Relaxed structures from a DFT study of the etch step *RuBr + *Br → RuBr2(g) (the Ru is an adatom, and takes Br from the terrace) on Ru(0001) with 4.0 Br per nm² on its terrace

They can include metastable forms and reference structures, such as a clean host or a free molecule. Learned potentials proposed many of the starting structures, and made any amorphous part.

A slab (Br5Ru65), relaxed in r2SCAN+rVV10 with the first 32 atoms held:
70
Lattice="10.788 0 0 -5.394 9.3427 0 0 0 22.5" pbc="T T F"
Ru 0 1.557 6
Ru 2.697 1.557 6
Ru 5.394 1.557 6
Ru 8.091 1.557 6
Ru -1.348 3.893 6
Ru 1.349 3.893 6
Ru 4.046 3.893 6
Ru 6.743 3.893 6
Ru -2.697 6.229 6
Ru 0 6.229 6
Ru 2.697 6.229 6
Ru 5.394 6.229 6
Ru -4.045 8.564 6
Ru -1.348 8.564 6
Ru 1.349 8.564 6
Ru 4.046 8.564 6
Ru 1.349 0.779 8.126
Ru 4.045 0.779 8.126
Ru 6.743 0.779 8.126
Ru 9.44 0.779 8.126
Ru 0 3.114 8.126
Ru 2.697 3.114 8.126
Ru 5.394 3.114 8.126
Ru 8.091 3.114 8.126
Ru -1.348 5.45 8.126
Ru 1.349 5.45 8.126
Ru 4.046 5.45 8.126
Ru 6.743 5.45 8.126
Ru -2.697 7.786 8.126
Ru 0 7.786 8.126
Ru 2.697 7.786 8.126
Ru 5.394 7.786 8.126
Ru 5.39 1.559 10.246
Ru 8.091 1.553 10.249
Ru 6.738 3.894 10.245
Ru -2.689 6.227 10.25
Ru -4.041 8.57 10.238
Ru 1.355 8.559 10.24
Ru 4.042 8.557 10.249
Ru 0.001 1.559 10.251
Ru 2.688 1.565 10.259
Ru -1.349 3.903 10.251
Ru 1.36 3.897 10.252
Ru 4.035 3.893 10.262
Ru -0.001 6.216 10.253
Ru 2.689 6.236 10.289
Ru 5.389 6.232 10.257
Ru -1.362 8.564 10.258
Ru 1.36 0.772 12.308
Ru 4.059 0.797 12.288
Ru 6.73 0.757 12.299
Ru 9.413 0.78 12.298
Ru -0.004 3.135 12.316
Ru 2.674 3.107 12.303
Ru 5.386 3.128 12.29
Ru 8.11 3.114 12.288
Ru 6.748 5.427 12.29
Ru -1.342 5.459 12.297
Ru -2.716 7.773 12.305
Ru -0.023 7.787 12.311
Ru 5.41 7.815 12.302
Ru 1.218 5.387 12.36
Ru 4.122 5.402 12.375
Ru 2.694 7.895 12.353
Ru 2.544 6.315 14.044
Br 5.367 0.081 14.39
Br 9.417 2.33 14.385
Br 5.598 4.546 14.423
Br -4.03 8.574 14.403
Br 2.328 6.532 16.391

A slab (Br5Ru65), relaxed in r2SCAN+rVV10 with the first 32 atoms held:
70
Lattice="10.788 0 0 -5.394 9.3427 0 0 0 22.5" pbc="T T F"
Ru 0 1.557 6
Ru 2.697 1.557 6
Ru 5.394 1.557 6
Ru 8.091 1.557 6
Ru -1.348 3.893 6
Ru 1.349 3.893 6
Ru 4.046 3.893 6
Ru 6.743 3.893 6
Ru -2.697 6.229 6
Ru 0 6.229 6
Ru 2.697 6.229 6
Ru 5.394 6.229 6
Ru -4.045 8.564 6
Ru -1.348 8.564 6
Ru 1.349 8.564 6
Ru 4.046 8.564 6
Ru 1.349 0.779 8.126
Ru 4.045 0.779 8.126
Ru 6.743 0.779 8.126
Ru 9.44 0.779 8.126
Ru 0 3.114 8.126
Ru 2.697 3.114 8.126
Ru 5.394 3.114 8.126
Ru 8.091 3.114 8.126
Ru -1.348 5.45 8.126
Ru 1.349 5.45 8.126
Ru 4.046 5.45 8.126
Ru 6.743 5.45 8.126
Ru -2.697 7.786 8.126
Ru 0 7.786 8.126
Ru 2.697 7.786 8.126
Ru 5.394 7.786 8.126
Ru 5.377 1.55 10.242
Ru 8.086 1.555 10.231
Ru 6.737 3.897 10.242
Ru -2.692 6.237 10.247
Ru 2.693 6.226 10.246
Ru 5.384 6.232 10.25
Ru 1.345 8.573 10.247
Ru -0.005 1.551 10.25
Ru 2.699 1.565 10.268
Ru -1.348 3.9 10.259
Ru 1.352 3.888 10.263
Ru 4.04 3.894 10.279
Ru -0.014 6.23 10.251
Ru -4.044 8.561 10.258
Ru -1.36 8.571 10.263
Ru 4.056 8.559 10.256
Ru 1.34 0.782 12.306
Ru 4.062 0.767 12.302
Ru 6.733 0.811 12.309
Ru 9.421 0.769 12.3
Ru 0.011 3.109 12.287
Ru 5.481 3.069 12.318
Ru 8.087 3.082 12.291
Ru -1.366 5.457 12.302
Ru 1.327 5.481 12.298
Ru 6.748 5.467 12.32
Ru 4.067 5.569 12.343
Ru -2.701 7.786 12.316
Ru 0.016 7.803 12.291
Ru 2.709 7.754 12.3
Ru 5.377 7.786 12.291
Ru 2.625 3.072 12.39
Ru 4.265 3.988 14.054
Br 8.094 1.555 14.399
Br 1.201 2.266 14.422
Br -2.661 6.233 14.402
Br 1.329 7.021 14.392
Br 4.766 4.203 16.356

A slab (Br5Ru65), relaxed in r2SCAN+rVV10 with the first 32 atoms held:
70
Lattice="10.788 0 0 -5.394 9.3427 0 0 0 22.5" pbc="T T F"
Ru 0 1.557 6
Ru 2.697 1.557 6
Ru 5.394 1.557 6
Ru 8.091 1.557 6
Ru -1.348 3.893 6
Ru 1.349 3.893 6
Ru 4.046 3.893 6
Ru 6.743 3.893 6
Ru -2.697 6.229 6
Ru 0 6.229 6
Ru 2.697 6.229 6
Ru 5.394 6.229 6
Ru -4.045 8.564 6
Ru -1.348 8.564 6
Ru 1.349 8.564 6
Ru 4.046 8.564 6
Ru 1.349 0.779 8.126
Ru 4.045 0.779 8.126
Ru 6.743 0.779 8.126
Ru 9.44 0.779 8.126
Ru 0 3.114 8.126
Ru 2.697 3.114 8.126
Ru 5.394 3.114 8.126
Ru 8.091 3.114 8.126
Ru -1.348 5.45 8.126
Ru 1.349 5.45 8.126
Ru 4.046 5.45 8.126
Ru 6.743 5.45 8.126
Ru -2.697 7.786 8.126
Ru 0 7.786 8.126
Ru 2.697 7.786 8.126
Ru 5.394 7.786 8.126
Ru 2.695 1.567 10.242
Ru 1.338 3.897 10.24
Ru -0.008 6.232 10.239
Ru 5.392 6.226 10.241
Ru -4.058 8.571 10.243
Ru 4.049 8.571 10.244
Ru 0 1.572 10.259
Ru 5.389 1.576 10.261
Ru 8.083 1.571 10.258
Ru -1.355 3.888 10.251
Ru 4.039 3.895 10.274
Ru 6.741 3.893 10.251
Ru -2.692 6.222 10.261
Ru 2.7 6.213 10.274
Ru -1.341 8.565 10.256
Ru 1.342 8.569 10.25
Ru 1.358 0.793 12.314
Ru 4.036 0.772 12.312
Ru 6.762 0.801 12.314
Ru 9.422 0.8 12.302
Ru -0.001 3.102 12.296
Ru 2.564 3.057 12.343
Ru 8.074 3.131 12.296
Ru -1.339 5.433 12.312
Ru 1.318 5.446 12.311
Ru 6.747 5.453 12.317
Ru -2.705 7.814 12.269
Ru 0.001 7.761 12.296
Ru 2.709 7.804 12.281
Ru 5.39 7.767 12.283
Ru 5.508 3.057 12.369
Ru 4.059 5.551 12.379
Ru 3.959 3.679 14.038
Br -0.032 6.247 14.405
Br -2.716 9.28 14.388
Br 2.697 9.334 14.387
Br 5.578 6.397 14.459
Br 3.735 3.214 16.355

A slab (Br5Ru65, net moment 0.8 μB), relaxed in r2SCAN+rVV10 with the first 32 atoms held:
70
Lattice="10.788 0 0 -5.394 9.3427 0 0 0 22.5" pbc="T T F"
Ru 0 1.557 6
Ru 2.697 1.557 6
Ru 5.394 1.557 6
Ru 8.091 1.557 6
Ru -1.348 3.893 6
Ru 1.349 3.893 6
Ru 4.046 3.893 6
Ru 6.743 3.893 6
Ru -2.697 6.229 6
Ru 0 6.229 6
Ru 2.697 6.229 6
Ru 5.394 6.229 6
Ru -4.045 8.564 6
Ru -1.348 8.564 6
Ru 1.349 8.564 6
Ru 4.046 8.564 6
Ru 1.349 0.779 8.126
Ru 4.045 0.779 8.126
Ru 6.743 0.779 8.126
Ru 9.44 0.779 8.126
Ru 0 3.114 8.126
Ru 2.697 3.114 8.126
Ru 5.394 3.114 8.126
Ru 8.091 3.114 8.126
Ru -1.348 5.45 8.126
Ru 1.349 5.45 8.126
Ru 4.046 5.45 8.126
Ru 6.743 5.45 8.126
Ru -2.697 7.786 8.126
Ru 0 7.786 8.126
Ru 2.697 7.786 8.126
Ru 5.394 7.786 8.126
Ru 5.39 1.559 10.247
Ru 8.091 1.554 10.249
Ru 6.738 3.894 10.245
Ru -4.04 8.57 10.237
Ru 1.355 8.559 10.241
Ru 4.042 8.557 10.248
Ru 0.001 1.559 10.251
Ru 2.688 1.565 10.259
Ru -1.349 3.903 10.252
Ru 1.36 3.896 10.252
Ru 4.035 3.894 10.262
Ru -2.689 6.227 10.25
Ru -0.001 6.216 10.253
Ru 2.688 6.236 10.288
Ru 5.388 6.232 10.257
Ru -1.361 8.564 10.258
Ru 1.36 0.772 12.307
Ru 4.059 0.796 12.288
Ru 6.729 0.757 12.299
Ru 9.412 0.781 12.298
Ru -0.004 3.135 12.316
Ru 2.674 3.107 12.302
Ru 5.385 3.128 12.29
Ru 8.11 3.115 12.289
Ru 6.747 5.428 12.29
Ru -1.342 5.459 12.297
Ru -2.716 7.774 12.305
Ru -0.022 7.788 12.313
Ru 5.411 7.816 12.302
Ru 1.219 5.385 12.358
Ru 4.119 5.403 12.376
Ru 2.696 7.894 12.352
Ru 2.537 6.321 14.052
Br 5.367 0.078 14.388
Br 9.416 2.331 14.385
Br 5.584 4.554 14.42
Br -4.029 8.575 14.403
Br 2.321 6.549 16.4

A slab (Br3Ru64), relaxed in r2SCAN+rVV10 with the first 32 atoms held:
67
Lattice="10.788 0 0 -5.394 9.3427 0 0 0 22.5" pbc="T T F"
Ru 0 1.557 6
Ru 2.697 1.557 6
Ru 5.394 1.557 6
Ru 8.091 1.557 6
Ru -1.348 3.893 6
Ru 1.349 3.893 6
Ru 4.046 3.893 6
Ru 6.743 3.893 6
Ru -2.697 6.229 6
Ru 0 6.229 6
Ru 2.697 6.229 6
Ru 5.394 6.229 6
Ru -4.045 8.564 6
Ru -1.348 8.564 6
Ru 1.349 8.564 6
Ru 4.046 8.564 6
Ru 1.349 0.779 8.126
Ru 4.045 0.779 8.126
Ru 6.743 0.779 8.126
Ru 9.44 0.779 8.126
Ru 0 3.114 8.126
Ru 2.697 3.114 8.126
Ru 5.394 3.114 8.126
Ru 8.091 3.114 8.126
Ru -1.348 5.45 8.126
Ru 1.349 5.45 8.126
Ru 4.046 5.45 8.126
Ru 6.743 5.45 8.126
Ru -2.697 7.786 8.126
Ru 0 7.786 8.126
Ru 2.697 7.786 8.126
Ru 5.394 7.786 8.126
Ru -1.35 3.889 10.236
Ru 5.388 6.235 10.248
Ru -1.353 8.57 10.238
Ru 0.006 1.559 10.256
Ru 2.7 1.563 10.251
Ru 5.389 1.551 10.258
Ru 8.083 1.558 10.253
Ru 1.354 3.891 10.259
Ru 4.039 3.891 10.252
Ru 6.744 3.886 10.256
Ru -2.698 6.238 10.267
Ru 0.005 6.23 10.261
Ru 2.691 6.232 10.254
Ru -4.052 8.561 10.255
Ru 1.354 8.562 10.261
Ru 4.044 8.56 10.259
Ru 9.438 0.74 12.29
Ru 1.324 0.788 12.288
Ru 4.036 0.778 12.323
Ru 6.773 0.776 12.288
Ru 0.014 3.11 12.327
Ru 2.671 3.106 12.294
Ru 5.388 3.118 12.306
Ru 8.106 3.096 12.313
Ru -1.342 5.424 12.294
Ru 1.374 5.46 12.287
Ru 4.032 5.453 12.317
Ru 6.713 5.461 12.291
Ru -2.704 7.803 12.315
Ru 0.014 7.785 12.32
Ru 2.697 7.799 12.296
Ru 5.38 7.825 12.297
Br -1.348 3.898 14.395
Br 5.393 4.674 14.384
Br -1.342 8.544 14.39

A slab (Br3Ru64), relaxed in r2SCAN+rVV10 with the first 32 atoms held:
67
Lattice="10.788 0 0 -5.394 9.3427 0 0 0 22.5" pbc="T T F"
Ru 0 1.557 6
Ru 2.697 1.557 6
Ru 5.394 1.557 6
Ru 8.091 1.557 6
Ru -1.348 3.893 6
Ru 1.349 3.893 6
Ru 4.046 3.893 6
Ru 6.743 3.893 6
Ru -2.697 6.229 6
Ru 0 6.229 6
Ru 2.697 6.229 6
Ru 5.394 6.229 6
Ru -4.045 8.564 6
Ru -1.348 8.564 6
Ru 1.349 8.564 6
Ru 4.046 8.564 6
Ru 1.349 0.779 8.126
Ru 4.045 0.779 8.126
Ru 6.743 0.779 8.126
Ru 9.44 0.779 8.126
Ru 0 3.114 8.126
Ru 2.697 3.114 8.126
Ru 5.394 3.114 8.126
Ru 8.091 3.114 8.126
Ru -1.348 5.45 8.126
Ru 1.349 5.45 8.126
Ru 4.046 5.45 8.126
Ru 6.743 5.45 8.126
Ru -2.697 7.786 8.126
Ru 0 7.786 8.126
Ru 2.697 7.786 8.126
Ru 5.394 7.786 8.126
Ru 8.089 1.556 10.238
Ru 2.691 6.227 10.249
Ru -0.005 1.559 10.256
Ru 2.692 1.568 10.257
Ru 5.398 1.561 10.262
Ru -1.349 3.902 10.259
Ru 1.35 3.894 10.256
Ru 4.043 3.886 10.256
Ru 6.736 3.904 10.258
Ru -2.702 6.225 10.25
Ru -0.003 6.234 10.257
Ru 5.399 6.227 10.253
Ru -4.042 8.568 10.253
Ru -1.347 8.557 10.256
Ru 1.332 8.566 10.261
Ru 4.048 8.573 10.253
Ru 1.356 0.798 12.308
Ru 4.037 0.788 12.309
Ru 6.744 0.784 12.313
Ru 9.426 0.803 12.307
Ru 0.025 3.149 12.288
Ru 2.686 3.14 12.297
Ru 5.375 3.138 12.287
Ru 8.082 3.131 12.324
Ru 1.313 5.436 12.299
Ru 4.046 5.442 12.316
Ru 6.76 5.435 12.294
Ru -1.34 5.455 12.295
Ru -2.689 7.778 12.316
Ru 0.003 7.756 12.299
Ru 2.684 7.763 12.296
Ru 5.38 7.772 12.296
Br 8.089 1.567 14.394
Br 4.057 7.013 14.384
Br -2.701 9.341 14.382

A slab (Br3Ru64), relaxed in r2SCAN+rVV10 with the first 32 atoms held:
67
Lattice="10.788 0 0 -5.394 9.3427 0 0 0 22.5" pbc="T T F"
Ru 0 1.557 6
Ru 2.697 1.557 6
Ru 5.394 1.557 6
Ru 8.091 1.557 6
Ru -1.348 3.893 6
Ru 1.349 3.893 6
Ru 4.046 3.893 6
Ru 6.743 3.893 6
Ru -2.697 6.229 6
Ru 0 6.229 6
Ru 2.697 6.229 6
Ru 5.394 6.229 6
Ru -4.045 8.564 6
Ru -1.348 8.564 6
Ru 1.349 8.564 6
Ru 4.046 8.564 6
Ru 1.349 0.779 8.126
Ru 4.045 0.779 8.126
Ru 6.743 0.779 8.126
Ru 9.44 0.779 8.126
Ru 0 3.114 8.126
Ru 2.697 3.114 8.126
Ru 5.394 3.114 8.126
Ru 8.091 3.114 8.126
Ru -1.348 5.45 8.126
Ru 1.349 5.45 8.126
Ru 4.046 5.45 8.126
Ru 6.743 5.45 8.126
Ru -2.697 7.786 8.126
Ru 0 7.786 8.126
Ru 2.697 7.786 8.126
Ru 5.394 7.786 8.126
Ru 8.085 1.561 10.237
Ru 2.697 6.223 10.249
Ru -4.045 8.56 10.239
Ru 0.001 1.564 10.261
Ru 2.696 1.566 10.26
Ru 5.388 1.554 10.254
Ru -1.349 3.902 10.258
Ru 1.346 3.89 10.253
Ru 4.04 3.897 10.259
Ru 6.744 3.9 10.256
Ru -2.692 6.232 10.251
Ru -0.006 6.227 10.253
Ru 5.384 6.228 10.255
Ru -1.359 8.567 10.26
Ru 1.34 8.572 10.256
Ru 4.051 8.562 10.268
Ru 1.352 0.799 12.318
Ru 4.055 0.812 12.289
Ru 6.731 0.804 12.312
Ru 9.416 0.802 12.297
Ru 0.018 3.136 12.287
Ru 2.705 3.112 12.295
Ru 5.356 3.137 12.29
Ru 8.092 3.133 12.325
Ru -1.372 5.44 12.293
Ru 1.341 5.441 12.32
Ru 4.07 5.424 12.297
Ru 6.734 5.43 12.288
Ru -2.707 7.783 12.325
Ru -0.003 7.784 12.306
Ru 2.688 7.761 12.291
Ru 5.403 7.775 12.314
Br 8.089 1.56 14.394
Br 1.354 7.004 14.385
Br -4.066 8.59 14.389

A slab (Br5Ru65), relaxed in r2SCAN+rVV10 with the first 32 atoms held:
70
Lattice="10.788 0 0 -5.394 9.3427 0 0 0 22.5" pbc="T T F"
Ru 0 1.557 6
Ru 2.697 1.557 6
Ru 5.394 1.557 6
Ru 8.091 1.557 6
Ru -1.348 3.893 6
Ru 1.349 3.893 6
Ru 4.046 3.893 6
Ru 6.743 3.893 6
Ru -2.697 6.229 6
Ru 0 6.229 6
Ru 2.697 6.229 6
Ru 5.394 6.229 6
Ru -4.045 8.564 6
Ru -1.348 8.564 6
Ru 1.349 8.564 6
Ru 4.046 8.564 6
Ru 1.349 0.779 8.126
Ru 4.045 0.779 8.126
Ru 6.743 0.779 8.126
Ru 9.44 0.779 8.126
Ru 0 3.114 8.126
Ru 2.697 3.114 8.126
Ru 5.394 3.114 8.126
Ru 8.091 3.114 8.126
Ru -1.348 5.45 8.126
Ru 1.349 5.45 8.126
Ru 4.046 5.45 8.126
Ru 6.743 5.45 8.126
Ru -2.697 7.786 8.126
Ru 0 7.786 8.126
Ru 2.697 7.786 8.126
Ru 5.394 7.786 8.126
Ru -0.005 1.561 10.248
Ru 5.39 1.564 10.239
Ru 1.353 3.885 10.231
Ru -4.044 8.568 10.238
Ru 4.044 8.56 10.242
Ru 2.689 1.557 10.256
Ru 8.082 1.551 10.251
Ru -1.349 3.902 10.259
Ru 4.04 3.91 10.27
Ru 6.732 3.909 10.254
Ru -2.7 6.227 10.258
Ru 0.004 6.221 10.26
Ru 2.682 6.238 10.262
Ru 5.38 6.227 10.268
Ru -1.355 8.562 10.269
Ru 1.354 8.561 10.269
Ru 1.348 0.778 12.301
Ru 4.055 0.804 12.29
Ru 6.718 0.79 12.321
Ru 9.399 0.779 12.298
Ru -0.002 3.143 12.312
Ru 2.669 3.109 12.275
Ru 5.389 3.122 12.294
Ru 8.102 3.134 12.291
Ru 1.23 5.333 12.34
Ru -1.364 5.45 12.3
Ru 6.74 5.444 12.285
Ru -2.727 7.787 12.301
Ru 5.412 7.805 12.295
Ru 4.081 5.434 12.381
Ru -0.022 7.766 12.359
Ru 2.718 7.942 12.356
Ru 2.11 6.543 14.121
Br 5.356 1.632 14.393
Br 9.421 2.349 14.392
Br -4.04 8.599 14.401
Br 4.099 5.395 14.938
Br -0.058 7.372 14.932

A slab (Br5Ru65), relaxed in r2SCAN+rVV10 with the first 32 atoms held:
70
Lattice="10.788 0 0 -5.394 9.3427 0 0 0 22.5" pbc="T T F"
Ru 0 1.557 6
Ru 2.697 1.557 6
Ru 5.394 1.557 6
Ru 8.091 1.557 6
Ru -1.348 3.893 6
Ru 1.349 3.893 6
Ru 4.046 3.893 6
Ru 6.743 3.893 6
Ru -2.697 6.229 6
Ru 0 6.229 6
Ru 2.697 6.229 6
Ru 5.394 6.229 6
Ru -4.045 8.564 6
Ru -1.348 8.564 6
Ru 1.349 8.564 6
Ru 4.046 8.564 6
Ru 1.349 0.779 8.126
Ru 4.045 0.779 8.126
Ru 6.743 0.779 8.126
Ru 9.44 0.779 8.126
Ru 0 3.114 8.126
Ru 2.697 3.114 8.126
Ru 5.394 3.114 8.126
Ru 8.091 3.114 8.126
Ru -1.348 5.45 8.126
Ru 1.349 5.45 8.126
Ru 4.046 5.45 8.126
Ru 6.743 5.45 8.126
Ru -2.697 7.786 8.126
Ru 0 7.786 8.126
Ru 2.697 7.786 8.126
Ru 5.394 7.786 8.126
Ru 2.691 1.554 10.224
Ru 8.082 1.561 10.243
Ru 5.403 6.241 10.237
Ru -4.058 8.565 10.243
Ru 1.343 8.57 10.235
Ru -0.006 1.562 10.253
Ru 5.394 1.583 10.272
Ru -1.352 3.907 10.256
Ru 1.352 3.899 10.267
Ru 4.034 3.894 10.26
Ru 6.717 3.9 10.274
Ru -2.696 6.224 10.26
Ru -0.012 6.229 10.266
Ru 2.696 6.23 10.274
Ru -1.349 8.549 10.25
Ru 4.048 8.559 10.258
Ru 1.368 0.791 12.294
Ru 4.016 0.768 12.269
Ru 6.733 0.774 12.283
Ru 9.443 0.79 12.286
Ru 2.605 3.034 12.325
Ru -0.018 3.101 12.302
Ru 8.095 3.132 12.294
Ru -1.378 5.473 12.292
Ru 6.75 5.482 12.293
Ru 5.371 7.745 12.295
Ru -2.726 7.785 12.312
Ru 0.01 7.785 12.301
Ru 2.689 7.81 12.326
Ru 5.42 3.11 12.383
Ru 1.315 5.449 12.376
Ru 4.078 5.611 12.35
Ru 3.433 4.229 14.134
Br 9.43 2.318 14.387
Br 1.321 8.672 14.391
Br -2.724 9.341 14.393
Br 5.473 3.159 14.934
Br 1.357 5.179 14.977

A slab (Br5Ru65), relaxed in r2SCAN+rVV10 with the first 32 atoms held:
70
Lattice="10.788 0 0 -5.394 9.3427 0 0 0 22.5" pbc="T T F"
Ru 0 1.557 6
Ru 2.697 1.557 6
Ru 5.394 1.557 6
Ru 8.091 1.557 6
Ru -1.348 3.893 6
Ru 1.349 3.893 6
Ru 4.046 3.893 6
Ru 6.743 3.893 6
Ru -2.697 6.229 6
Ru 0 6.229 6
Ru 2.697 6.229 6
Ru 5.394 6.229 6
Ru -4.045 8.564 6
Ru -1.348 8.564 6
Ru 1.349 8.564 6
Ru 4.046 8.564 6
Ru 1.349 0.779 8.126
Ru 4.045 0.779 8.126
Ru 6.743 0.779 8.126
Ru 9.44 0.779 8.126
Ru 0 3.114 8.126
Ru 2.697 3.114 8.126
Ru 5.394 3.114 8.126
Ru 8.091 3.114 8.126
Ru -1.348 5.45 8.126
Ru 1.349 5.45 8.126
Ru 4.046 5.45 8.126
Ru 6.743 5.45 8.126
Ru -2.697 7.786 8.126
Ru 0 7.786 8.126
Ru 2.697 7.786 8.126
Ru 5.394 7.786 8.126
Ru -0.008 1.568 10.245
Ru 5.394 1.555 10.249
Ru 8.085 1.561 10.233
Ru 1.34 3.887 10.242
Ru -4.038 8.566 10.235
Ru 4.054 8.567 10.228
Ru 2.687 1.556 10.25
Ru -1.353 3.901 10.262
Ru 4.032 3.915 10.271
Ru 6.74 3.908 10.265
Ru -2.702 6.231 10.259
Ru 0.005 6.224 10.272
Ru 2.691 6.235 10.256
Ru 5.38 6.219 10.268
Ru -1.355 8.554 10.266
Ru 1.338 8.561 10.26
Ru 1.323 0.781 12.293
Ru 4.042 0.796 12.272
Ru 6.77 0.798 12.298
Ru 9.399 0.783 12.288
Ru 2.685 3.094 12.303
Ru 5.368 3.121 12.291
Ru 8.094 3.127 12.318
Ru 0.009 3.162 12.287
Ru -1.366 5.428 12.302
Ru 6.748 5.442 12.292
Ru -2.726 7.787 12.307
Ru 5.415 7.805 12.286
Ru 2.709 7.895 12.308
Ru 1.228 5.344 12.363
Ru 4.08 5.452 12.39
Ru -0.026 7.782 12.371
Ru 2.096 6.616 14.145
Br 8.102 1.587 14.407
Br 4.036 2.241 14.379
Br -4.063 8.621 14.396
Br 0.057 7.714 14.947
Br 4.184 5.694 14.957
